Relaxed crystal structures

SrLaNi8B2 (P6/mmm), relaxed in LDA:
{"group": "P6/mmm", "cell": {"a": 4.991, "c": 6.754}, "sites": [["Sr", "1a", 0, 0, 0], ["La", "1b", 0, 0, 0.5], ["Ni", "2d", "1/3", "2/3", 0.5], ["Ni", "6i", 0.5, 0, 0.2057], ["B", "2c", "1/3", "2/3", 0]]}
